Relaxed point defects in NbVO5 (Pnma)

Each is one defect in a periodic cell, named by the atoms that it adds and removes. Nearby atoms may have rearranged, and its site needn't be the most stable one. Unless it was free, the lattice is the bulk crystal's, which may come from another functional.

F in place of one O atom (FNb40O199V40, charge +1), loosely relaxed in r2SCAN:
280
Lattice="11.9031 -11.1131 6.98 -11.9031 -11.1131 6.98 0 -16.6696 -6.98" pbc="T T T"
O -0.977 -15.326 -4.797
O 1.425 -16.714 -4.652
O 1.477 -19.491 -4.547
V 1.842 -18.07 -3.71
O -3.535 -20.842 -3.645
O 3.528 -18.032 -3.353
V -1.848 -20.842 -3.304
V -1.838 -15.287 -3.309
Nb -6.645 -23.613 -2.377
Nb 5.265 -23.611 -2.373
O -1.464 -22.234 -2.419
O -1.459 -19.443 -2.427
Nb 5.252 -18.065 -2.391
O -1.476 -16.679 -2.42
O -1.4 -13.895 -2.442
O -1.464 -11.154 -2.443
O 0.976 -23.603 -2.229
O 0.97 -18.039 -2.236
O 1.017 -12.461 -2.178
O -4.98 -23.616 -1.273
O 6.937 -23.613 -1.279
O -4.972 -18.059 -1.282
O -7.432 -25.009 -1.089
O 4.492 -24.995 -1.072
Nb -0.694 -23.615 -1.115
O -7.424 -22.238 -1.073
O 4.492 -22.232 -1.072
O 4.474 -19.439 -1.087
Nb -0.69 -18.07 -1.121
O 4.479 -16.671 -1.083
O 4.478 -13.884 -1.094
Nb -0.713 -12.507 -1.097
Nb -0.681 -6.988 -1.091
V -7.816 -26.407 -0.21
V 4.105 -26.39 -0.189
O -2.413 -23.623 -0.158
V -7.802 -20.839 -0.194
V 4.101 -20.834 -0.197
O -2.413 -18.07 -0.165
V 4.084 -15.274 -0.215
O -2.416 -12.517 -0.16
O -2.412 -6.955 -0.156
O 9.496 -23.622 -0.137
O -0.047 -5.482 -0.077
O 0.007 -25.005 -0.01
O -0.001 -22.225 -0.005
O 0.008 -19.447 -0.008
O -0.007 -16.666 -0.012
O 0.006 -13.879 0.005
O -0.019 -11.085 -0.019
O 0.037 -8.294 0.049
O -9.511 -26.416 0.139
O 2.402 -15.273 0.129
O 0.032 -2.692 0.054
O 2.419 -26.389 0.16
V -4.101 -23.616 0.197
V 7.807 -23.616 0.199
O 2.417 -20.84 0.158
V -4.099 -18.06 0.187
V 7.792 -18.055 0.192
V -4.113 -12.505 0.197
O 2.421 -9.738 0.154
O -4.491 -27.779 1.072
O 7.427 -27.771 1.088
Nb 0.691 -26.393 1.106
O -4.493 -25.009 1.079
O 7.413 -25.009 1.078
O -4.479 -22.217 1.075
O 7.419 -22.219 1.077
Nb 0.691 -20.841 1.109
O -4.488 -19.454 1.072
O 7.418 -19.453 1.075
O -4.478 -16.662 1.071
O 7.395 -16.662 1.071
Nb 0.683 -15.294 1.107
O -4.499 -13.9 1.074
O -4.489 -11.11 1.076
Nb 0.713 -9.754 1.132
O -4.494 -8.34 1.074
Nb 0.687 -4.182 1.097
Nb -11.152 -26.266 1.206
O -6.941 -26.403 1.265
O 4.978 -26.392 1.284
O -6.931 -20.845 1.28
O 4.977 -20.827 1.276
O -6.928 -15.29 1.277
O 4.951 -15.263 1.279
O 4.985 -9.723 1.279
O -0.984 -26.376 2.21
O -0.978 -20.841 2.211
O 10.919 -20.838 2.203
O -0.98 -15.28 2.207
O -0.969 -9.728 2.211
O -0.982 -4.175 2.198
O 1.463 -30.57 2.42
O 1.453 -27.778 2.412
Nb -5.272 -26.402 2.365
Nb 6.642 -26.383 2.393
O -10.449 -24.972 2.407
O 1.463 -25.014 2.417
O 1.459 -22.224 2.411
Nb -5.256 -20.831 2.371
Nb 6.647 -20.832 2.375
O 1.459 -19.456 2.415
O -10.461 -19.423 2.393
O 1.468 -16.665 2.402
Nb -5.255 -15.298 2.38
Nb 6.59 -15.285 2.368
O 1.475 -13.913 2.415
O 1.469 -11.125 2.41
Nb -5.259 -9.72 2.386
O 1.486 -8.369 2.433
O 1.448 -5.581 2.357
O -10.424 -22.156 2.474
O -3.536 -31.962 3.332
V 1.845 -29.17 3.296
O -3.545 -26.376 3.328
O 8.377 -26.369 3.34
V 1.848 -23.618 3.293
V -10.031 -23.535 3.342
O -3.533 -20.832 3.334
O 8.373 -20.84 3.333
V 1.849 -18.06 3.293
V -10.058 -18.044 3.3
O -3.536 -15.284 3.337
O 8.362 -15.337 3.323
V 1.86 -12.525 3.301
O -3.532 -9.735 3.329
V 1.854 -6.952 3.285
O -5.958 -30.563 3.483
O 5.946 -30.565 3.486
O -5.945 -27.785 3.489
O 5.961 -27.785 3.493
O -5.983 -25.007 3.473
O 5.95 -25.003 3.5
O -5.931 -22.227 3.491
O 5.952 -22.223 3.487
O -5.958 -19.45 3.486
O 5.958 -19.448 3.493
O -5.952 -16.674 3.492
O 5.93 -16.67 3.488
O -5.951 -13.894 3.479
O 5.982 -13.89 3.507
O -5.962 -11.112 3.486
O 5.944 -11.111 3.491
O -5.946 -8.331 3.492
O 5.957 -8.335 3.496
O -5.951 -5.557 3.49
O 5.951 -5.557 3.489
O 3.535 -23.613 3.642
O -8.372 -18.057 3.646
O 3.533 -18.066 3.646
V 10.03 -15.366 3.638
O -8.378 -12.527 3.639
O 3.535 -6.935 3.646
V -1.855 -31.948 3.693
O 3.532 -29.163 3.65
V -1.86 -26.373 3.679
O -8.363 -23.559 3.656
V 10.058 -20.855 3.68
V -1.849 -20.837 3.686
V -1.849 -15.281 3.686
O 3.545 -12.521 3.652
V -1.845 -9.727 3.683
O -1.484 -30.533 4.549
O 10.42 -16.75 4.499
O -1.452 -33.324 4.615
Nb 5.259 -29.177 4.593
O -1.47 -27.774 4.568
O -1.475 -24.985 4.566
Nb -6.591 -23.613 4.611
Nb 5.254 -23.6 4.599
O -1.468 -22.233 4.577
O 10.464 -19.479 4.591
O -1.46 -19.442 4.565
Nb -6.647 -18.066 4.604
Nb 5.257 -18.066 4.608
O -1.461 -16.675 4.568
O -1.463 -13.884 4.562
O 10.45 -13.935 4.582
Nb -6.643 -12.514 4.585
Nb 5.272 -12.495 4.614
O -1.454 -11.119 4.568
O -1.464 -8.328 4.56
O 0.981 -34.724 4.78
O 0.969 -29.17 4.769
O 0.98 -23.619 4.772
O -10.919 -18.06 4.777
O 0.978 -18.056 4.768
O 0.983 -12.521 4.77
O -4.986 -29.174 5.7
O -4.951 -23.634 5.7
O 6.927 -23.608 5.702
O -4.977 -18.07 5.703
O 6.931 -18.051 5.699
O -4.979 -12.504 5.695
O 6.942 -12.494 5.714
Nb -0.713 -29.145 5.848
Nb 11.152 -12.633 5.774
Nb -0.688 -34.716 5.881
O 4.495 -30.558 5.905
O 4.489 -27.788 5.903
O 4.498 -24.998 5.906
Nb -0.683 -23.604 5.873
O -7.395 -22.235 5.908
O 4.478 -22.235 5.909
O -7.419 -19.444 5.905
O 4.488 -19.443 5.907
Nb -0.691 -18.057 5.87
O -7.42 -16.678 5.902
O 4.479 -16.68 5.904
O -7.414 -13.888 5.9
O 4.493 -13.888 5.901
Nb -0.692 -12.506 5.873
O -7.428 -11.127 5.892
O 4.491 -11.118 5.908
O -2.421 -29.16 6.824
V 4.113 -26.393 6.782
V -7.793 -20.843 6.787
V 4.099 -20.837 6.792
O -2.417 -18.058 6.822
V -7.808 -15.281 6.78
V 4.101 -15.281 6.783
O -2.42 -12.51 6.819
O 9.511 -12.48 6.841
O -0.029 -36.198 6.933
O -0.035 -30.598 6.935
O -2.403 -23.624 6.851
O 0.043 -33.409 7.049
O 0.017 -27.811 6.997
O -0.005 -25.017 6.975
O 0.007 -22.231 6.991
O -0.007 -19.451 6.986
O 0 -16.672 6.984
O -0.007 -13.893 6.989
O -0.001 -11.115 6.98
O 2.413 -31.942 7.136
O 2.416 -26.382 7.138
O 2.414 -20.828 7.144
O -9.497 -15.275 7.115
O 2.414 -15.274 7.138
V -4.085 -23.623 7.194
V -4.101 -18.063 7.176
V 7.802 -18.059 7.174
V -4.106 -12.508 7.169
V 7.816 -12.491 7.189
Nb 0.681 -31.91 8.071
Nb 0.712 -26.392 8.076
O -4.478 -25.014 8.073
O -4.48 -22.226 8.062
Nb 0.691 -20.827 8.099
O -4.476 -19.458 8.066
O -4.492 -16.665 8.051
O 7.425 -16.66 8.053
Nb 0.694 -15.282 8.094
O -4.493 -13.902 8.051
O 7.433 -13.889 8.068
O 4.972 -20.838 8.262
O -6.939 -15.284 8.258
O 4.98 -15.283 8.253
O -1.017 -26.435 9.158
O -0.971 -20.855 9.212
O -0.977 -15.294 9.207
O 1.462 -27.747 9.42
O 1.401 -25.005 9.42
O 1.473 -22.22 9.4
Nb -5.253 -20.832 9.37
O 1.46 -19.455 9.406
O 1.463 -16.664 9.398
Nb -5.267 -15.286 9.351
Nb 6.646 -15.284 9.357
V 1.837 -23.612 10.288
O -3.529 -20.864 10.331
V 1.848 -18.056 10.283
O 3.535 -18.055 10.625
V -1.842 -20.832 10.687
O -1.474 -19.416 11.533
O -1.428 -22.194 11.619
O 0.977 -23.576 11.776
F -0.003 -22.222 13.954

F in place of one O atom (FNb16O79V16, charge +1), loosely relaxed in HSE06:
112
Lattice="0 11.1131 6.98 0 11.1131 -6.98 -11.9031 0 6.98" pbc="T T T"
O -0.921 12.466 -4.756
O -3.508 12.529 -3.68
V -1.824 6.943 -3.28
V -1.829 12.501 -3.307
O -1.486 16.615 -2.48
O -1.46 5.577 -2.362
O -1.471 8.331 -2.41
O -1.486 11.121 -2.409
O -1.408 13.872 -2.43
O -5.052 9.71 -1.224
O -5.06 15.282 -1.225
Nb -0.697 4.175 -1.088
Nb -0.714 9.744 -1.117
O -7.435 11.121 -1.106
Nb -0.713 15.254 -1.075
O -2.419 4.18 -0.17
O -2.439 9.719 -0.216
V -7.785 12.491 -0.213
O -2.445 15.265 -0.23
O -0.057 16.735 -0.059
O -0.007 2.71 -0.036
O -0.002 8.321 -0.025
O -0.001 11.115 -0.001
V -4.1 4.171 0.219
V -4.117 9.714 0.204
O -9.471 12.479 0.205
V -4.126 15.278 0.199
O -4.456 2.794 1.103
O -4.485 5.545 1.095
O -4.466 8.341 1.101
O -4.464 11.097 1.094
O -4.471 13.905 1.097
O -4.455 16.662 1.086
O -4.449 19.465 1.1
O -6.888 6.959 1.235
O -6.855 12.493 1.217
Nb -11.123 12.637 1.201
O -0.962 6.923 2.215
O -10.458 11.066 2.332
O -0.907 12.493 2.275
O -0.913 18.047 2.258
Nb -5.254 1.401 2.405
Nb -5.297 6.951 2.385
O -10.408 8.32 2.405
Nb -5.238 12.491 2.387
O -10.434 13.94 2.395
Nb -5.228 18.058 2.393
O -3.52 6.904 3.284
V -10.071 9.715 3.267
O -3.508 12.493 3.296
V -10.042 15.354 3.34
O -3.499 18.05 3.297
O -5.951 0.002 3.491
O -5.959 2.784 3.495
O -5.975 5.561 3.49
O -5.939 8.341 3.501
O -5.95 11.115 3.491
O -5.966 13.888 3.477
O -5.928 16.668 3.489
O -5.943 19.447 3.484
V -1.86 6.874 3.642
O -8.403 4.178 3.681
O -8.394 9.741 3.683
V -1.831 12.511 3.711
O -8.382 15.329 3.697
Nb -6.676 4.171 4.588
O -1.466 8.279 4.597
Nb -6.664 9.737 4.592
O -1.449 11.153 4.637
O -1.489 13.899 4.582
Nb -6.605 15.276 4.595
Nb -6.651 20.828 4.576
O -10.99 4.18 4.721
O -10.995 9.738 4.702
O -10.94 15.312 4.767
O -5.014 15.271 5.744
Nb -0.78 9.592 5.78
O -5.047 9.732 5.762
O -7.452 2.763 5.879
O -7.448 5.567 5.892
O -7.434 8.324 5.882
O -7.436 11.131 5.889
O -7.435 13.886 5.877
O -7.416 16.682 5.886
O -7.447 19.433 5.875
V -7.778 6.951 6.78
O -2.431 9.752 6.777
V -7.786 12.514 6.776
V -7.802 18.056 6.76
O -11.851 5.499 7.035
F -0.001 11.119 6.974
O -11.898 13.911 7.004
O -11.89 19.527 7.024
O -9.485 18.045 7.149
O -9.458 6.963 7.209
V -4.118 9.737 7.193
O -9.464 12.509 7.192
Nb -11.192 6.974 8.054
O -4.472 11.106 8.086
Nb -11.188 12.485 8.095
Nb -11.206 18.052 8.067
O -6.843 6.948 8.204
O -6.853 12.519 8.206
O -10.445 16.646 9.339
O -10.49 8.355 9.409
O -10.417 11.106 9.386
O -10.429 13.894 9.39
O -10.42 5.607 9.453
V -10.074 9.727 10.285
V -10.079 15.283 10.258
O -8.395 9.701 10.66
O -10.984 9.759 11.733

F in place of one O atom (FNb16O79V16, atomic moments summing to 0.9 μB), loosely relaxed in HSE06:
112
Lattice="0 11.1131 6.98 0 11.1131 -6.98 -11.9031 0 6.98" pbc="T T T"
O -0.926 12.452 -4.759
O -3.513 12.537 -3.671
V -1.827 6.942 -3.28
V -1.834 12.494 -3.305
O -1.485 16.601 -2.493
O -1.472 5.584 -2.351
O -1.459 8.331 -2.416
O -1.499 11.115 -2.407
O -1.39 13.855 -2.426
O -5.056 9.723 -1.219
O -5.069 15.296 -1.218
Nb -0.693 4.171 -1.093
Nb -0.709 9.738 -1.119
O -7.457 11.12 -1.122
Nb -0.703 15.254 -1.081
O -2.42 4.178 -0.175
O -2.439 9.708 -0.217
V -7.793 12.487 -0.219
O -2.449 15.257 -0.245
O -0.065 16.743 -0.068
O -0.011 2.717 -0.024
O -0.004 11.121 -0.009
V -4.099 4.173 0.216
V -4.112 9.716 0.206
O -9.476 12.483 0.205
V -4.12 15.28 0.198
O -4.46 2.796 1.105
O -4.479 5.546 1.099
O -4.47 8.344 1.106
O -4.447 11.096 1.102
O -4.473 13.908 1.1
O -4.431 16.662 1.095
O -4.448 19.467 1.098
O -6.892 6.949 1.229
O -6.854 12.478 1.207
Nb -11.131 12.629 1.203
O -0.975 6.927 2.206
O -10.457 11.061 2.323
O -0.917 12.479 2.271
O -0.914 18.03 2.256
Nb -5.257 1.404 2.401
Nb -5.299 6.948 2.38
O -10.412 8.311 2.411
Nb -5.242 12.495 2.381
O -10.443 13.939 2.397
Nb -5.227 18.058 2.388
O -3.528 6.901 3.295
V -10.067 9.712 3.265
O -3.509 12.496 3.303
V -10.041 15.348 3.337
O -3.501 18.056 3.304
O -5.957 0.005 3.49
O -5.963 2.787 3.493
O -5.979 5.565 3.493
O -5.94 8.345 3.494
O -5.95 11.117 3.489
O -5.963 13.887 3.476
O -5.929 16.668 3.484
O -5.937 19.449 3.48
V -1.865 6.867 3.64
O -8.404 4.177 3.673
O -8.393 9.74 3.672
V -1.835 12.504 3.708
O -8.377 15.323 3.678
Nb -6.678 4.172 4.588
O -1.46 8.259 4.607
Nb -6.658 9.736 4.59
O -1.457 11.137 4.63
O -1.477 13.89 4.58
Nb -6.608 15.278 4.591
Nb -6.647 20.827 4.575
O -10.992 4.198 4.715
O -10.987 9.748 4.701
O -10.928 15.306 4.774
O -5.015 15.278 5.746
Nb -0.777 9.594 5.773
O -5.045 9.745 5.764
O -7.454 2.758 5.874
O -7.473 5.566 5.884
O -7.431 8.319 5.872
O -7.448 11.13 5.879
O -7.433 13.883 5.867
O -7.427 16.68 5.875
O -7.443 19.429 5.868
V -7.784 6.95 6.776
O -2.428 9.753 6.778
V -7.79 12.512 6.77
V -7.807 18.054 6.756
O -11.852 5.502 7.029
O -11.901 8.321 6.951
F -0.007 11.125 6.966
O -11.899 13.921 7.018
O -11.882 19.531 7.021
O -9.487 18.047 7.143
O -9.456 6.974 7.222
V -4.113 9.74 7.194
O -9.466 12.515 7.186
Nb -11.199 6.97 8.06
O -4.461 11.104 8.099
Nb -11.191 12.483 8.095
Nb -11.213 18.058 8.065
O -6.835 6.938 8.192
O -6.853 12.512 8.198
O -10.439 16.626 9.31
O -10.427 5.6 9.449
O -10.511 8.356 9.415
O -10.412 11.097 9.372
O -10.435 13.88 9.4
V -10.072 9.725 10.284
V -10.078 15.28 10.252
O -8.394 9.686 10.647
O -10.981 9.771 11.736

N in place of one O atom (NNb16O79V16, charge +1), loosely relaxed in r2SCAN:
112
Lattice="0 11.1131 6.98 0 11.1131 -6.98 -11.9031 0 6.98" pbc="T T T"
O -0.892 12.499 -4.782
O -3.49 12.505 -3.721
V -1.802 12.446 -3.331
V -1.855 6.914 -3.245
O -1.459 5.452 -2.497
O -1.484 10.993 -2.522
O -1.713 16.572 -2.37
O -1.411 13.778 -2.335
O -1.571 8.213 -2.174
O -4.952 9.808 -1.254
Nb -0.643 4.176 -1.067
Nb -0.692 9.711 -1.099
Nb -0.816 15.259 -1.062
O -7.397 11.008 -0.878
V -7.635 12.615 -0.284
O -2.387 4.169 -0.154
O -0.072 5.706 -0.062
O -2.41 9.91 -0.102
O -2.612 15.069 -0.103
O -0.283 16.822 -0.045
V -4.306 15.209 0.125
V -4.085 4.122 0.217
V -4.085 9.725 0.219
O -0.012 14.048 0.161
O -9.21 12.663 0.48
O -5.001 13.569 0.605
O -4.356 8.172 0.874
N -6.284 13.08 0.887
O -4.426 19.277 0.946
Nb -11.075 12.532 1.143
O -6.926 7.052 1.233
O -4.667 16.432 1.206
O -4.554 5.409 1.25
O -4.596 10.91 1.34
Nb -5.227 7.042 2.294
O -10.462 10.974 2.338
O -0.873 12.398 2.255
O -0.91 18.233 2.321
Nb -5.256 1.402 2.397
O -0.896 6.929 2.365
O -10.284 8.184 2.419
Nb -5.287 18.13 2.428
Nb -5.259 12.403 2.578
O -10.456 13.793 2.651
O -3.466 12.687 3.225
O -5.816 3.034 3.288
O -3.536 7.061 3.296
O -5.827 8.606 3.284
V -10.05 9.616 3.275
O -5.82 14.098 3.348
O -3.533 18.007 3.28
V -10.101 15.273 3.392
O -5.874 19.655 3.365
O -8.387 4.297 3.467
O -6.087 5.876 3.588
O -6.075 16.863 3.627
O -6.044 0.227 3.667
O -8.386 9.698 3.733
O -6.185 11.316 3.7
V -1.791 12.489 3.688
V -1.884 6.934 3.784
O -8.419 15.286 3.795
Nb -6.697 4.298 4.395
O -1.624 11.047 4.556
O -1.3 13.798 4.646
Nb -6.611 15.294 4.591
O -11.003 9.568 4.715
Nb -6.669 9.594 4.68
Nb -6.665 20.909 4.666
O -10.886 4.239 4.767
O -1.468 8.252 4.759
O -11.062 15.411 4.823
O -7.424 2.615 5.474
O -5.046 4.37 5.623
O -7.299 8.071 5.73
O -4.955 9.743 5.709
O -7.218 13.678 5.748
O -4.951 15.347 5.724
O -7.366 19.303 5.73
Nb -0.689 9.805 5.915
O -7.569 5.302 6.006
O -7.462 10.9 6.083
O -7.428 16.514 6.068
O -11.786 0.173 6.844
V -7.826 6.788 6.779
O -11.893 11.267 6.793
V -7.748 12.433 6.766
V -7.817 18.006 6.752
O -2.4 9.835 6.914
O -11.707 2.919 7.085
O -9.492 6.967 7.128
O -9.447 12.632 7.083
O -9.525 18.007 7.079
O -11.818 19.618 7.065
O -11.889 8.486 7.172
V -4.101 9.672 7.204
O -4.42 13.74 7.907
Nb -11.157 12.503 8.027
Nb -11.252 18.058 8.036
Nb -11.226 6.961 8.144
O -6.932 6.906 8.226
O -4.624 10.941 8.204
O -6.915 12.537 8.261
O -10.395 10.986 9.178
O -10.61 16.524 9.23
O -10.452 5.443 9.313
O -10.289 8.217 9.474
O -10.409 13.76 9.502
V -10.042 9.708 10.237
V -10.107 15.255 10.227
O -8.382 9.828 10.711
O -11.039 9.794 11.629

N in place of one O atom (NNb16O79V16, charge +3), loosely relaxed in r2SCAN:
112
Lattice="0 11.1131 6.98 0 11.1131 -6.98 -11.9031 0 6.98" pbc="T T T"
O -0.865 12.352 -4.805
O -3.467 12.446 -3.577
O -5.958 11.083 -3.453
V -1.884 7.255 -3.403
V -1.771 12.544 -3.31
O -1.474 8.707 -2.681
O -1.377 14.051 -2.65
O -1.331 16.761 -2.373
O -1.403 5.92 -2.298
O -1.227 11.339 -2.26
Nb -0.831 4.476 -1.306
O -5.106 9.573 -1.232
O -5.132 15.341 -1.205
O -7.484 11.1 -1.146
Nb -0.684 15.254 -1.125
Nb -0.701 9.766 -1.039
O -0.247 1.566 -0.421
O -2.469 9.746 -0.265
O -2.453 15.208 -0.318
O -0.214 8.111 -0.175
V -7.859 12.468 -0.247
N -0.051 0.408 -0.095
O -2.301 4.094 -0.101
O -0.05 13.754 -0.146
O -0.017 16.626 0.062
V -4.027 4.1 0.242
V -4.146 9.664 0.184
O -9.563 12.364 0.213
V -4.118 15.27 0.176
O -4.493 19.417 1.038
O -4.462 5.515 1.056
O -4.38 8.283 1.129
O -4.531 11.067 1.058
O -4.487 13.874 1.058
O -4.36 16.658 1.124
O -4.388 2.752 1.181
O -6.878 7.034 1.24
O -6.924 12.503 1.188
Nb -10.896 12.418 1.596
O -1.035 6.843 2.139
O -1.086 18.187 2.1
O -10.515 14.173 2.231
Nb -5.275 12.472 2.329
O -0.951 12.567 2.274
Nb -5.268 6.9 2.371
O -10.522 8.433 2.404
Nb -5.297 17.995 2.35
Nb -5.24 1.366 2.467
O -10.145 11.231 2.807
V -10.158 4.235 3.325
O -3.526 6.722 3.348
O -3.548 12.498 3.292
V -9.996 15.475 3.319
O -3.549 18.259 3.348
O -6.039 5.512 3.429
O -6.023 11.085 3.443
O -6.033 19.42 3.41
O -5.969 2.75 3.547
V -9.943 9.58 3.492
O -5.987 13.866 3.451
O -8.469 4.196 3.608
V -1.862 6.891 3.615
O -5.781 8.296 3.563
O -8.326 15.364 3.642
O -5.801 16.642 3.565
V -1.877 12.596 3.71
O -8.292 9.383 3.772
O -1.565 8.438 4.42
O -1.568 14.074 4.544
Nb -6.734 4.168 4.586
Nb -6.566 15.224 4.639
Nb -6.709 20.76 4.552
Nb -6.481 9.702 4.659
O -1.488 11.232 4.651
O -11.005 4.009 4.826
O -10.854 15.341 4.776
O -10.819 9.585 4.933
Nb -0.795 9.605 5.701
O -4.846 9.837 5.721
O -4.922 15.136 5.748
O -7.586 2.77 5.849
O -7.564 5.578 5.827
O -7.414 11.082 5.878
O -7.426 13.866 5.883
O -7.353 16.649 5.918
O -7.567 19.423 5.85
O -7.221 8.328 6.027
V -7.807 6.947 6.787
V -7.768 12.468 6.788
V -7.806 18.032 6.777
O -2.294 9.768 6.941
O -11.835 19.528 6.93
O -11.755 5.317 7.091
O -9.506 7.1 7.132
V -4.02 9.727 7.243
O -11.851 10.957 7.179
O -9.457 12.481 7.195
O -9.485 17.95 7.225
Nb -11.23 6.957 8.027
Nb -11.184 12.532 8.11
Nb -11.225 18.069 8.061
O -4.417 11.072 8.162
O -6.821 12.478 8.22
O -6.936 6.74 8.265
O -10.708 8.522 9.277
O -10.537 14.068 9.259
O -10.353 5.813 9.524
O -10.379 11.285 9.509
O -10.62 16.821 9.584
V -10.124 9.791 10.259
O -8.441 9.637 10.559
O -10.953 9.842 11.784

N in place of one O atom (NNb16O79V16, atomic moments summing to 0.7 μB), loosely relaxed in r2SCAN:
112
Lattice="0 11.1131 6.98 0 11.1131 -6.98 -11.9031 0 6.98" pbc="T T T"
O -0.916 12.606 -4.65
O -3.525 12.565 -3.633
V -1.849 12.42 -3.234
O -1.566 10.904 -2.538
O -1.591 16.41 -2.54
O -1.393 8.143 -2.274
O -1.413 13.659 -2.139
O -7.356 11.341 -1.271
O -4.984 15.296 -1.266
O -5.018 9.772 -1.242
Nb -0.735 4.17 -1.133
Nb -0.689 9.667 -1.108
Nb -0.714 15.218 -1.071
O -2.427 9.671 -0.165
O -0.099 11.262 -0.167
V -7.784 12.628 -0.222
O -0.132 16.85 -0.17
O -2.43 4.146 -0.133
O -0.078 5.656 -0.147
O -2.434 15.274 -0.102
V -4.12 4.278 0.22
V -4.106 9.838 0.216
O -9.447 12.541 0.185
V -4.125 15.398 0.225
O -4.435 5.781 0.924
O -4.433 16.892 0.947
O -4.36 11.331 0.963
Nb -11.197 12.531 1.132
O -4.591 8.565 1.244
O -6.875 12.507 1.231
O -4.653 19.687 1.244
O -4.583 3.01 1.258
O -6.93 7.004 1.26
O -4.588 14.121 1.259
O -0.936 6.888 2.217
O -10.569 10.881 2.188
O -0.956 12.448 2.248
O -0.938 18.043 2.241
Nb -5.245 1.439 2.381
Nb -5.278 7.022 2.389
Nb -5.263 12.566 2.397
Nb -5.307 18.144 2.389
O -10.324 8.129 2.502
O -10.27 13.705 2.598
V -10.075 9.63 3.237
O -5.857 5.402 3.302
O -3.538 6.96 3.296
O -5.856 10.957 3.312
O -3.532 12.512 3.35
V -10.05 15.211 3.318
O -5.827 16.519 3.33
O -3.534 18.146 3.29
O -6.064 2.617 3.63
O -8.396 9.8 3.608
O -6.074 13.739 3.643
O -8.385 4.207 3.658
V -1.857 6.785 3.674
O -6.066 8.185 3.656
V -1.848 12.416 3.716
O -8.374 15.395 3.691
V -1.864 17.986 3.677
O -6.088 19.295 3.662
O -1.603 16.489 4.453
Nb -6.617 4.22 4.566
Nb -6.668 9.796 4.568
O -1.517 10.982 4.572
Nb -6.621 15.351 4.585
Nb -6.652 20.923 4.588
O -10.973 4.162 4.72
O -1.404 8.053 4.687
O -10.968 9.709 4.707
O -1.423 13.748 4.668
O -10.976 15.277 4.766
O -7.29 5.78 5.715
O -5.05 9.786 5.735
O -7.362 11.344 5.7
O -4.983 15.268 5.722
O -7.261 16.898 5.756
Nb -0.71 9.6 5.883
O -7.482 3.007 6.023
O -7.546 8.544 5.994
O -7.517 14.109 6.021
O -7.523 19.666 6.012
V -7.801 7.042 6.735
O -2.483 9.562 6.789
V -7.798 12.612 6.751
V -7.789 18.171 6.756
N -0.092 11.183 6.913
O -11.869 2.83 7.036
O -9.481 6.859 7.084
O -11.806 8.45 7.101
O -9.478 12.471 7.148
O -9.478 17.99 7.094
V -4.132 9.824 7.189
O -11.801 14.063 7.18
O -11.782 19.604 7.154
O -4.328 11.334 7.944
Nb -11.189 6.891 8.085
Nb -11.217 12.444 8.074
Nb -11.188 17.966 8.068
O -6.935 6.972 8.224
O -6.872 12.501 8.196
O -10.525 5.341 9.228
O -10.545 10.895 9.221
O -10.523 16.438 9.199
O -10.294 8.117 9.446
O -10.339 13.667 9.529
V -10.06 9.613 10.232
O -5.835 10.952 10.294
V -10.058 15.168 10.255
O -8.389 9.79 10.619
O -10.98 9.619 11.667

N in place of one O atom (NNb16O79V16, charge +2, atomic moments summing to 0.7 μB), loosely relaxed in r2SCAN:
112
Lattice="0 11.1131 6.98 0 11.1131 -6.98 -11.9031 0 6.98" pbc="T T T"
O -1.088 12.316 -4.761
O -3.597 12.606 -3.549
V -1.842 6.956 -3.291
V -1.923 12.463 -3.226
O -1.436 16.486 -2.618
O -1.5 8.38 -2.456
O -1.318 13.814 -2.413
O -1.434 5.61 -2.304
O -1.637 11.075 -2.304
O -7.239 11.326 -1.266
O -4.97 9.692 -1.249
O -5.061 15.176 -1.216
Nb -0.75 4.172 -1.089
Nb -0.733 9.698 -1.079
Nb -0.671 15.244 -1.068
O -7.467 8.498 -0.939
O -10.404 11.534 -0.32
O -2.45 15.227 -0.263
V -7.676 12.572 -0.245
O -0.157 16.864 -0.154
O -0.164 2.549 -0.092
O -2.447 4.186 -0.104
O -2.426 9.557 -0.08
O -0.06 11.089 0.058
N -9.509 12.339 0.14
O -0.006 13.958 0.134
V -4.148 4.251 0.242
V -4.112 9.758 0.246
V -4.115 15.304 0.207
O -4.54 5.757 0.87
O -4.392 16.817 0.934
O -4.354 11.269 0.962
O -4.551 19.631 1.248
O -4.579 2.996 1.313
O -7.028 6.918 1.285
O -4.658 8.514 1.274
O -6.832 12.507 1.255
Nb -11.324 12.625 1.277
O -4.469 14.036 1.291
O -0.952 7.016 2.18
O -0.976 18.06 2.212
O -10.563 11.02 2.292
Nb -5.232 18.046 2.344
Nb -5.319 1.431 2.408
Nb -5.398 6.96 2.369
O -0.92 12.404 2.355
Nb -5.208 12.486 2.417
O -10.536 13.974 2.372
O -10.396 8.251 2.466
O -3.549 6.755 3.178
O -5.862 5.318 3.293
V -10.09 9.706 3.279
O -5.841 10.884 3.307
O -5.816 16.467 3.32
O -3.522 18.032 3.329
O -5.851 22.015 3.301
O -3.483 12.336 3.414
V -10.039 15.347 3.356
V -1.901 6.762 3.559
O -8.356 15.288 3.608
O -6.044 19.226 3.632
O -6.169 2.553 3.667
O -8.429 4.258 3.668
O -6.063 8.112 3.709
O -8.403 9.776 3.667
O -6.011 13.686 3.653
V -1.812 12.465 3.808
O -1.572 13.964 4.535
Nb -6.676 4.19 4.572
Nb -6.654 9.758 4.596
Nb -6.589 15.285 4.576
Nb -6.568 20.795 4.559
O -11.001 4.154 4.744
O -1.686 8.148 4.671
O -11.01 9.789 4.727
O -1.281 11.223 4.91
O -10.845 15.266 4.853
O -7.258 5.786 5.702
Nb -0.859 9.442 5.701
O -7.34 11.315 5.72
O -5.001 15.182 5.735
O -7.316 16.843 5.731
O -5.009 9.751 5.76
O -7.581 2.997 6.029
O -7.524 8.542 6.044
O -7.562 14.073 5.979
V -7.762 7.023 6.745
V -7.821 12.59 6.738
V -7.831 18.12 6.73
O -11.87 8.215 6.861
O -2.402 9.762 6.874
O -9.538 18.037 7.04
O -11.827 5.354 7.138
O -9.45 6.795 7.092
O -9.51 12.442 7.133
O -11.837 19.733 7.128
V -4.11 9.83 7.224
Nb -11.141 6.913 8.033
O -4.395 11.308 7.985
Nb -11.186 12.453 8.138
Nb -11.224 18.085 8.051
O -6.887 6.921 8.219
O -6.907 12.524 8.196
O -10.332 8.363 9.223
O -10.538 16.622 9.27
O -10.388 11.123 9.441
O -10.395 13.85 9.419
O -10.443 5.661 9.548
V -10.039 9.674 10.258
V -10.104 15.288 10.259
O -8.394 9.7 10.746
O -11.083 9.509 11.624
